Crystal record: AgAl3AsPTe2 (I212121)

AgAl3AsPTe2 was built from AgAl3As2Te2 (P-4m2; itself a constructed crystal) by replacing 50% of the As by P in an ordered pattern.

We optimised the atoms and lattice with plane-wave HSE06 in our DFT code, keeping the symmetry. For comparison we relaxed it with r2SCAN (our DFT code) and the machine-learned potential PET-OMat-S.

Computing times, on virtual CPUs of a shared AMD EPYC server
Method | k-points | One run
HSE06 (our DFT code) | 4×4×4 | 1.9 min on 6 CPUs
r2SCAN (our DFT code) | 4×4×4 | 2.6 min on 1 CPU
TPSS (VASP) | 4×4×4 | not given
MGGAC (VASP) | 4×4×4 | not given
HISS (our DFT code) | 3×3×3 | 2.1 min on 2 CPUs
PET-OMat-S | n/a | under 1 s on 1 CPU
One run is the wall time to compute the 16-atom cell from scratch, at fixed geometry with those k-points, plus any analysis of its bands, orbitals and charges, which differs between methods. Semilocal runs correct the energies, forces and stresses of HISS (our DFT code) for a coarse k-mesh, and a single run's time leaves them out.

Spin-orbit coupling is left out of the properties listed below, though the crystal holds Te. The formation energy's elemental references include orthorhombic P.

The crystal is orthorhombic (I212121). Its primitive cell in fractional coordinates:
a, b, c = 5.788, 5.79, 13.029 Å; α, β, γ = 102.84°, 102.83°, 90°
Al 0.25 0.2401 0.5
Al 0.75 0.7599 0.5
Al 0.1496 0.6446 0.2827
Al 0.6332 0.1381 0.2827
Al 0.3504 0.8619 0.7173
Al 0.8668 0.3554 0.7173
P 0.4458 0.9458 0.3916
P 0.0542 0.0542 0.6084
As 0.9456 0.4456 0.3911
As 0.5544 0.5544 0.6089
Ag 0.9921 0 0
Ag 0.5079 0.5 0
Te 0.6728 0.1727 0.8455
Te 0.1748 0.6748 0.8496
Te 0.8272 0.8272 0.1545
Te 0.3252 0.3252 0.1504

Property | HSE06 | r2SCAN | PET-OMat-S
Band gap (eV) | 1.37 | 0.98 | n/a
Formation energy (eV/atom) | −0.544 | −0.518 | −0.418
Volume per atom (Å³) | 25.91 | 25.88 | 26.44
Bulk modulus (GPa) | n/a | n/a | 55

In HSE06 the gap is indirect. PBEsol in our DFT code disagrees on the band gap, giving 0.59 eV. LDA in the program VASP disagrees on the band gap, giving 0.62 eV.

At 0 K, PET-OMat-S finds no imaginary vibration in a supercell of 64 atoms.